Relaxed point defects in Ag2HgSiTe4 (I-4)

Each is one defect in a periodic cell, named by the atoms that it adds and removes. Nearby atoms may have rearranged, and its site needn't be the most stable one. Unless it was free, the lattice is the bulk crystal's, which may come from another functional.

One interstitial H atom (Ag12HHg6Si6Te24, charge +1), loosely relaxed in r2SCAN+rVV10:
49
Lattice="3.1803 -9.5408 -6.1379 3.1803 9.5408 -6.1379 9.5408 -3.1803 6.1379" pbc="T T T"
Hg 6.382 -3.137 -9.224
Te 7.88 -4.895 -7.599
Te 4.841 -1.454 -7.585
Te 11.187 -1.432 -7.61
Te 7.888 1.419 -7.64
Te 4.825 4.858 -7.629
Si 6.358 -6.351 -6.2
Ag 9.526 -3.15 -6.174
Si 6.358 0.02 -6.19
Ag 9.491 3.165 -6.185
Si 6.299 6.323 -6.186
Ag 3.177 3.213 -6.127
Te 4.897 -4.871 -4.774
Te 11.277 1.522 -4.769
Te 7.781 4.846 -4.754
Te 4.903 7.879 -4.768
Te 7.827 -7.808 -4.726
Te 11.268 -4.795 -4.722
Te 7.74 -1.541 -4.744
Te 14.148 -1.521 -4.746
Te 4.917 1.509 -4.738
Hg 9.696 -0.233 -3.27
Ag 6.391 -9.548 -3.166
Hg 3.189 -6.391 -3.128
Hg 9.598 -6.344 -3.06
Ag 6.349 -3.255 -3.116
Ag 12.733 -3.17 -3.065
Hg 3.163 0 -3.142
Ag 6.309 3.196 -3.102
Te 8.299 1.9 -1.669
Te 11.074 -8.11 -1.461
Te 8.011 -4.651 -1.469
Te 4.612 -1.83 -1.544
Te 1.687 1.719 -1.484
Te 11.07 4.666 -1.513
Te 11.083 -1.744 -1.401
H 7.38 0.938 -0.526
Si 9.545 -9.545 -0.045
Ag 12.684 -6.339 -0.027
Si 9.502 -3.19 -0.043
Si 9.63 3.306 0.045
Ag 6.04 -0.292 0.213
Te 10.939 -4.686 1.398
Te 8.105 -1.653 1.419
Te 10.991 1.706 1.431
Ag 9.548 -6.392 3.036
Hg 6.297 -3.153 3.015
Ag 9.571 0.002 3.05
Ag 9.529 -3.152 6.085

One interstitial H atom (Ag12HHg6Si6Te24, charge -1), loosely relaxed in r2SCAN+rVV10:
49
Lattice="3.1803 -9.5408 -6.1379 3.1803 9.5408 -6.1379 9.5408 -3.1803 6.1379" pbc="T T T"
Ag 6.358 -0.062 -12.144
Hg 6.399 -3.839 -9.292
Ag 9.522 -0.164 -9.093
Te 5.08 -1.601 -7.626
Te 11.329 -1.552 -7.565
Te 7.905 1.424 -7.513
Te 4.867 4.852 -7.452
Te 8.04 -5.006 -7.417
Si 6.4 -6.393 -6.075
Si 6.291 0.024 -6.13
Ag 9.449 3.262 -6.082
Si 6.369 6.378 -6.073
Ag 9.46 -2.976 -5.962
Te 11.31 1.536 -4.759
Te 4.774 1.564 -4.818
Te 4.911 -4.846 -4.73
Te 7.745 -7.92 -4.564
Te 11.145 -4.716 -4.561
Te 14.184 -1.496 -4.639
Te 7.703 -1.397 -4.572
Te 7.82 4.932 -4.582
Te 4.864 7.737 -4.588
Hg 9.705 -0.039 -3.096
Ag 6.352 3.005 -3.143
Ag 12.833 3.076 -3.055
Hg 9.648 -6.528 -3.003
Hg 3.234 -6.337 -3.009
Ag 6.43 -3.319 -3.032
Ag 12.91 -3.295 -2.974
Hg 3.272 -0.021 -3.048
H 7.955 4.824 -1.56
Te 11.204 -8.26 -1.467
Te 8.108 -4.719 -1.396
Te 4.741 -1.809 -1.429
Te 11.146 -1.793 -1.447
Te 8.049 1.64 -1.434
Te 11.103 4.575 -1.42
Te 1.73 1.625 -1.327
Si 8.769 3.937 -0.652
Ag 12.71 -6.298 -0.109
Si 9.578 -9.565 -0.002
Si 9.578 -3.18 -0.014
Ag 6.232 0.042 0.021
Ag 12.413 0.164 0.155
Te 8.223 -1.526 1.333
Te 10.736 1.92 1.324
Te 11.002 -4.689 1.45
Hg 6.722 -3.145 2.978
Ag 9.959 -0.045 2.98

One interstitial H atom (Ag12HHg6Si6Te24, atomic moments summing to 0.7 μB), relaxed in r2SCAN+rVV10:
49
Lattice="3.1803 -9.5408 -6.1379 3.1803 9.5408 -6.1379 9.5408 -3.1803 6.1379" pbc="T T T"
Ag 6.4 -0.037 -12.185
Hg 6.331 -3.559 -9.3
Ag 9.549 -0.141 -9.112
Te 4.989 -1.558 -7.608
Te 7.979 -4.941 -7.469
Te 11.305 -1.548 -7.544
Te 7.919 1.411 -7.521
Te 4.899 4.867 -7.526
Si 6.398 -6.366 -6.098
Si 6.339 -0.011 -6.136
Si 12.755 -0.026 -6.122
Ag 9.473 3.231 -6.074
Si 6.383 6.359 -6.095
Ag 9.54 -3.082 -5.953
Te 4.849 1.513 -4.767
Te 4.928 -4.85 -4.706
Te 14.205 -1.512 -4.666
Te 11.313 1.529 -4.734
Te 7.752 -7.928 -4.619
Te 7.752 -1.466 -4.614
Te 7.821 4.901 -4.597
Te 4.899 7.78 -4.626
Te 11.234 -4.825 -4.537
Hg 3.235 -0.025 -3.056
Hg 9.659 -0.029 -3.117
Ag 6.327 3.068 -3.093
Hg 9.542 -6.501 -3.008
Hg 3.254 -6.381 -3.037
Ag 6.406 -3.267 -3.018
Ag 12.861 -3.213 -2.99
Ag 12.795 3.113 -3.046
H 7.966 4.78 -1.529
Te 11.14 -8.189 -1.431
Te 8.071 -4.691 -1.388
Te 4.726 -1.781 -1.421
Te 11.119 -1.759 -1.437
Te 8.013 1.616 -1.442
Te 1.722 1.675 -1.372
Te 11.11 4.569 -1.382
Si 8.784 3.89 -0.666
Ag 12.727 -6.332 -0.036
Si 9.584 -3.185 -0.012
Ag 6.279 -0.004 0.048
Ag 12.627 0.091 0.067
Te 10.858 1.741 1.313
Te 8.21 -1.571 1.378
Te 11.002 -4.698 1.452
Hg 6.641 -3.147 3.014
Ag 9.769 0.011 3.067
